Relaxed structures: Fm-3m PbS(111) on R3m MoS2(0001)

4 cells of PbS(111) on 7 of MoS2(0001), with [1-10] along [41-50]; the film is strained by +0.0% and +0.0% in the plane and +0.0% along its normal. The learned potential PET-MAD placed the film on the substrate, for up to three pairs of terminations. DFT then relaxed up to 6 Å on each side of the interface, with the rest of the substrate held and the rest of the film rigid, and the same atoms of each slab alone.

The strained slab of Fm-3m PbS(111) alone (28 Pb and 28 S atoms), relaxed in r2SCAN+rVV10:
56
Lattice="-1.5888 8.2555 0 -6.3551 -5.5037 0 0 0 38.4" pbc="T T F"
Pb -3.669 1.566 7.506
Pb -7.641 2.942 7.506
S -1.28 2.043 8.791
S -5.252 3.419 8.792
S -4.38 -0.484 8.976
S -1.997 6.395 8.976
Pb -5.213 -2.886 10.646
Pb -2.051 -0.184 10.589
Pb -6.024 1.192 10.59
Pb -2.829 3.994 10.646
S -6.82 -1.106 12.282
S -4.436 5.774 12.281
S -5.973 -5.082 12.379
S -3.59 1.798 12.379
Pb -4.412 -0.574 14.052
Pb -1.234 2.178 14.052
Pb -5.206 3.554 14.052
Pb -2.029 6.306 14.052
S -5.206 -2.867 15.768
S -2.029 -0.115 15.768
S -6.001 1.261 15.768
S -2.823 4.013 15.768
Pb -6.001 -5.16 17.483
Pb -2.823 -2.408 17.483
Pb -6.795 -1.032 17.483
Pb -3.617 1.72 17.483
S -4.412 -0.574 19.199
S -1.234 2.178 19.199
S -5.206 3.554 19.199
S -2.029 6.306 19.199
Pb -5.206 -2.867 20.915
Pb -2.029 -0.115 20.915
Pb -6.001 1.261 20.915
Pb -2.823 4.013 20.915
S -6.001 -5.16 22.631
S -2.823 -2.408 22.631
S -6.795 -1.032 22.631
S -3.617 1.72 22.631
Pb -4.412 -0.574 24.347
Pb -1.234 2.178 24.347
Pb -5.206 3.554 24.347
Pb -2.029 6.306 24.347
S -5.232 -2.943 26.027
S -2.849 3.937 26.027
S -1.999 -0.038 26.13
S -5.971 1.338 26.13
Pb -5.999 -5.155 27.802
Pb -2.809 -2.366 27.801
Pb -6.781 -0.99 27.801
Pb -3.616 1.725 27.802
S -4.447 -0.675 29.424
S -2.064 6.205 29.424
S -1.167 2.363 29.653
S -5.14 3.739 29.653
Pb -5.139 -2.676 30.955
Pb -2.756 4.204 30.955
